Relaxed structures: Fdd2 Au2O3(110) on Pnma Sb2S3(101)

2 cells of Au2O3(110) on 1 of Sb2S3(101), with [001] along [010]; the film is strained by −0.2% and −3.6% in the plane and +1.6% along its normal. The learned potential PET-MAD placed the film on the substrate, for up to three pairs of terminations. DFT then relaxed up to 6 Å on each side of the interface, with the rest of the substrate held and the rest of the film rigid, and the same atoms of each slab alone.

The interface (48 Au, 72 O, 36 S and 24 Sb atoms), relaxed in r2SCAN+rVV10:
180
Lattice="3.8389 0 0 0 16.0262 0 0 0 64" pbc="T T F"
S 2.878 14.323 7.193
S 0.963 11.507 8.512
Sb 0.959 13.998 8.77
S 0.954 8.05 8.91
Sb 2.872 6.458 9.263
Sb 2.887 10.725 10.204
S 0.957 4.126 10.281
Sb 2.879 2.115 10.763
S 2.88 12.975 11.163
S 0.958 0.448 11.548
S 2.874 6.793 11.723
S 0.963 10.221 12.289
Sb 0.95 5.087 12.543
S 2.881 3.066 13.02
Sb 0.956 12.537 13.122
Sb 0.96 0.814 14.059
S 2.879 15.173 14.198
Sb 2.879 9.296 14.518
S 2.879 11.801 14.844
S 2.879 6.206 15.171
S 0.96 9.19 16.188
S 0.96 3.594 16.515
Sb 0.96 6.1 16.841
S 0.96 0.222 17.161
Sb 2.879 14.581 17.3
Sb 2.879 2.832 18.224
S 0.96 12.333 18.307
Sb 2.879 10.304 18.776
S 2.879 5.137 19.108
S 0.96 8.61 19.572
S 2.879 14.956 19.799
S 0.96 2.402 20.262
Sb 0.96 13.263 20.595
Sb 0.96 4.708 21.146
S 2.879 11.233 21.064
Sb 0.96 8.985 22.071
S 2.879 7.317 22.209
Sb 2.879 1.44 22.53
S 2.879 3.946 22.856
S 2.879 14.377 23.182
S 0.96 1.334 24.2
S 0.96 11.765 24.526
Sb 0.96 14.271 24.852
S 0.96 8.393 25.172
Sb 2.879 6.726 25.311
Sb 2.875 10.963 26.243
S 1.042 4.502 26.351
S 2.841 13.361 27.004
Sb 3.009 2.459 27.277
S 2.945 7.289 27.826
S 1.073 0.982 28.243
S 0.928 10.644 28.214
Sb 1.052 5.581 28.591
Sb 0.89 12.978 28.962
S 2.97 3.78 29.424
S 2.78 12.213 30.564
O 1.07 6.787 30.706
S 0.532 15.437 30.654
Sb 2.493 8.186 31.016
Sb 2.421 1.242 31.178
S 0.827 10.023 31.521
O 0.515 14.545 31.978
Au 0.846 5.399 32.138
Au 2.9 13.259 32.623
O 2.328 0.41 33.034
O 2.287 8.16 33.054
Au 1.428 2.267 33.384
O 0.469 4.002 33.486
Au 2.025 10.137 33.477
O 1.506 12.107 33.554
O 3.219 13.92 34.485
O 2.896 5.852 34.561
Au 3.479 15.872 34.643
Au 3.425 7.709 34.675
O 3.683 9.703 34.906
O 3.671 1.738 35.003
Au 0.369 4.65 35.388
Au 0.764 12.697 35.386
O 1.658 3.327 36.069
O 0.728 7.413 36.212
O 1.79 11.259 36.168
O 0.751 15.41 36.172
Au 0.362 10.096 36.849
Au 0.39 2.085 36.869
O 0.06 13.05 37.289
O 0.017 5.065 37.36
Au 3.308 6.959 37.626
Au 3.321 14.952 37.594
O 2.81 0.858 37.697
O 2.778 8.897 37.683
O 0.912 2.628 38.722
O 0.912 10.641 38.722
Au 1.388 4.567 38.797
Au 1.388 12.58 38.797
O 1.911 6.47 39.035
O 1.911 14.483 39.035
Au 2.369 1.437 39.552
Au 2.369 9.45 39.552
O 3.659 0.145 40.264
O 2.62 4.155 40.272
O 3.659 8.158 40.264
O 2.62 12.168 40.272
Au 2.369 6.872 40.987
Au 2.369 14.885 40.987
O 1.914 1.839 41.504
O 1.914 9.852 41.504
Au 1.39 3.742 41.748
Au 1.39 11.755 41.748
O 0.912 5.682 41.817
O 0.912 13.695 41.817
Au 3.308 1.347 42.941
O 2.831 7.421 42.866
Au 3.308 9.36 42.941
O 2.831 15.434 42.866
O 3.831 3.25 43.178
O 3.831 11.263 43.178
Au 0.45 6.23 43.696
Au 0.45 14.243 43.696
O 0.7 0.935 44.416
O 1.739 4.938 44.408
O 0.7 8.948 44.416
O 1.739 12.951 44.408
Au 0.45 3.652 45.131
Au 0.45 11.665 45.131
O 3.833 6.632 45.647
O 3.833 14.645 45.647
Au 3.31 0.522 45.892
Au 3.31 8.535 45.892
O 2.831 2.462 45.96
O 2.831 10.475 45.96
O 0.912 4.201 47.01
O 0.912 12.214 47.01
Au 1.388 6.14 47.085
Au 1.388 14.153 47.085
O 1.911 0.03 47.322
O 1.911 8.043 47.322
Au 2.369 3.01 47.839
Au 2.369 11.023 47.839
O 3.659 1.718 48.552
O 2.62 5.728 48.559
O 3.659 9.732 48.552
O 2.62 13.741 48.559
Au 2.369 0.432 49.275
Au 2.369 8.445 49.275
O 1.914 3.412 49.791
O 1.914 11.425 49.791
Au 1.39 5.315 50.035
Au 1.39 13.328 50.035
O 0.912 7.255 50.104
O 0.912 15.268 50.104
O 2.831 0.981 51.153
Au 3.308 2.92 51.228
O 2.831 8.994 51.153
Au 3.308 10.933 51.228
O 3.826 4.832 51.445
O 3.826 12.845 51.445
Au 0.453 7.822 52.002
Au 0.453 15.835 52.002
O 0.68 2.53 52.716
O 1.734 6.514 52.717
O 0.68 10.543 52.716
O 1.734 14.528 52.717
Au 0.445 5.189 53.369
Au 0.445 13.203 53.369
O 3.774 0.216 53.939
O 3.774 8.229 53.939
Au 3.23 2.105 54.182
Au 3.23 10.118 54.182
O 2.826 4.055 54.284
O 2.826 12.068 54.284
O 0.769 5.743 55.364
Au 1.285 7.837 55.439
O 0.769 13.756 55.364
Au 1.285 15.851 55.439
O 1.917 1.655 55.598
O 1.917 9.668 55.598
Au 2.692 5.404 55.836
Au 2.692 13.418 55.836
O 2.519 7.115 56.801
O 2.519 15.128 56.801

The strained slab of Fdd2 Au2O3(110) alone (48 Au and 72 O atoms), relaxed in r2SCAN+rVV10:
120
Lattice="3.8389 0 0 0 16.0262 0 0 0 38.4" pbc="T T F"
O 3.527 5.986 6.883
O 3.528 13.998 6.885
Au 1.613 5.805 7.303
Au 1.614 13.816 7.304
O 2.129 0.244 7.97
O 2.129 8.257 7.97
Au 1.406 2.068 8.279
O 0.789 3.993 8.293
Au 1.405 10.081 8.279
O 0.788 12.005 8.293
O 2.819 5.883 9.491
Au 3.309 7.763 9.492
O 2.821 13.896 9.49
Au 3.31 15.776 9.491
O 3.722 1.687 9.693
O 3.72 9.7 9.693
Au 0.41 4.648 10.157
Au 0.411 12.661 10.158
O 1.698 3.331 10.853
O 1.699 11.343 10.854
O 0.705 7.416 10.978
O 0.705 15.43 10.978
Au 0.417 2.079 11.623
Au 0.418 10.092 11.623
O 3.829 5.055 12.128
O 3.828 13.068 12.129
Au 3.297 6.956 12.403
Au 3.297 14.969 12.402
O 2.812 0.889 12.472
O 2.813 8.902 12.472
O 0.885 2.639 13.498
O 0.885 10.652 13.498
Au 1.362 4.578 13.573
Au 1.362 12.591 13.573
O 1.885 6.481 13.81
O 1.885 14.494 13.81
Au 2.342 1.448 14.327
Au 2.342 9.461 14.327
O 3.632 0.156 15.04
O 2.593 4.166 15.047
O 3.632 8.169 15.04
O 2.593 12.179 15.047
Au 2.343 6.883 15.763
Au 2.343 14.896 15.763
O 1.887 1.849 16.279
O 1.887 9.863 16.279
Au 1.364 3.753 16.523
Au 1.364 11.766 16.523
O 0.885 5.693 16.592
O 0.885 13.706 16.592
O 2.804 7.432 17.641
O 2.804 15.445 17.641
Au 3.281 1.358 17.716
Au 3.281 9.371 17.716
O 3.804 3.261 17.953
O 3.804 11.274 17.953
Au 0.423 6.241 18.471
Au 0.423 14.254 18.471
O 0.674 0.946 19.191
O 1.713 4.949 19.183
O 0.674 8.959 19.191
O 1.713 12.963 19.183
Au 0.423 3.663 19.906
Au 0.423 11.676 19.906
O 3.807 6.643 20.423
O 3.807 14.656 20.423
Au 3.283 0.533 20.667
O 2.804 2.473 20.735
Au 3.283 8.546 20.667
O 2.804 10.486 20.735
O 0.885 4.212 21.785
O 0.885 12.225 21.785
Au 1.362 6.151 21.86
Au 1.362 14.164 21.86
O 1.885 0.041 22.097
O 1.885 8.054 22.097
Au 2.342 3.021 22.614
Au 2.342 11.034 22.614
O 3.632 1.729 23.327
O 2.593 5.739 23.334
O 3.632 9.742 23.327
O 2.593 13.752 23.334
Au 2.343 0.443 24.05
Au 2.343 8.457 24.05
O 1.887 3.423 24.566
O 1.887 11.436 24.566
Au 1.364 5.326 24.811
Au 1.364 13.339 24.811
O 0.885 7.266 24.879
O 0.885 15.28 24.879
O 2.804 0.992 25.929
O 2.804 9.005 25.929
Au 3.281 2.931 26.003
Au 3.281 10.944 26.003
O 3.8 4.843 26.22
O 3.8 12.856 26.22
Au 0.427 7.833 26.778
Au 0.427 15.846 26.778
O 0.653 2.541 27.491
O 1.707 6.525 27.492
O 0.653 10.554 27.491
O 1.707 14.539 27.492
Au 0.418 5.2 28.144
Au 0.418 13.214 28.144
O 3.747 0.227 28.715
O 3.747 8.241 28.715
Au 3.203 2.116 28.958
Au 3.203 10.129 28.958
O 2.799 4.066 29.059
O 2.799 12.079 29.059
O 0.742 5.754 30.139
O 0.742 13.767 30.139
Au 1.258 7.848 30.214
Au 1.258 15.861 30.214
O 1.891 1.666 30.373
O 1.891 9.68 30.373
Au 2.666 5.415 30.611
Au 2.666 13.429 30.611
O 2.492 7.126 31.576
O 2.492 15.139 31.576
